Relaxed point defects in Sr3Pd3AlH12 (R-3m)

Each is one defect in a periodic cell, named by the atoms that it adds and removes. Nearby atoms may have rearranged, and its site needn't be the most stable one. Unless it was free, the lattice is the bulk crystal's, which may come from another functional.

One interstitial He atom (Al4H48HePd12Sr12), relaxed in r2SCAN with the lattice free:
77
Lattice="0 -6.1786 8.6434 5.3508 3.0891 8.6432 -5.3516 3.0896 8.6427" pbc="T T T"
H 1.289 0.75 2.196
Al -0.037 -0.016 3.205
H 1.283 -0.778 4.211
Sr 2.639 1.529 4.289
Pd -0.036 -3.092 7.526
Pd -2.701 1.523 7.525
Pd 2.627 1.522 7.526
H 1.323 -3.84 8.61
Sr 2.639 -1.561 8.61
H 3.955 0.719 8.61
H -2.669 3.075 8.609
Sr -0.037 3.073 8.609
H 2.594 3.074 8.61
He 5.316 3.072 8.617
H -0.037 -1.541 8.674
H -1.359 0.747 8.673
H 1.284 0.747 8.674
Al -0.037 -0.015 9.686
H -1.358 -0.777 10.692
H 1.282 -0.777 10.692
H -0.037 1.509 10.692
Sr -0.037 -3.102 10.769
H 2.611 -3.102 10.774
H 3.96 -0.766 10.774
Sr -2.711 1.528 10.768
Sr 2.636 1.527 10.769
H 5.314 1.543 10.84
H -1.386 3.821 10.774
H 1.312 3.82 10.774
H 3.988 3.839 10.839
Pd -2.712 -1.56 11.852
Pd 2.638 -1.56 11.852
Pd -0.038 3.073 11.852
H -0.037 -4.668 12.855
H -1.39 -2.358 12.93
H 1.317 -2.358 12.931
H -2.743 -0.016 12.93
H 2.668 -0.017 12.93
Sr 5.314 -0.016 12.932
H -1.39 2.328 12.93
H 1.315 2.327 12.93
H 3.992 2.311 12.854
Sr 2.638 4.618 12.932
H 3.995 -2.344 13.01
H -0.037 4.638 13.009
Pd -0.037 -3.103 14.009
Pd -2.712 1.529 14.008
Pd 2.637 1.528 14.008
H -1.387 -3.85 15.088
H 1.313 -3.851 15.089
Sr -2.711 -1.559 15.093
Sr 2.639 -1.56 15.094
H -4.033 0.734 15.087
H 3.959 0.733 15.088
H -2.685 3.07 15.087
Sr -0.038 3.072 15.093
H 2.609 3.071 15.088
H -0.036 -1.541 15.167
H -1.357 0.746 15.168
H 1.284 0.747 15.167
Al -0.037 -0.016 16.175
H -1.357 -0.778 17.186
H 1.282 -0.778 17.187
H -0.037 1.508 17.186
H 3.953 -0.75 17.253
Sr 2.639 1.529 17.252
H 1.321 3.807 17.253
Pd -2.701 -1.553 18.338
Pd 2.626 -1.553 18.338
Pd -0.038 3.06 18.338
H 2.666 -0.013 19.417
H 1.316 2.323 19.417
H 1.283 0.746 21.653
Al -0.037 -0.016 22.656
H -1.364 -0.781 23.666
H 1.289 -0.781 23.668
H -0.037 1.516 23.666
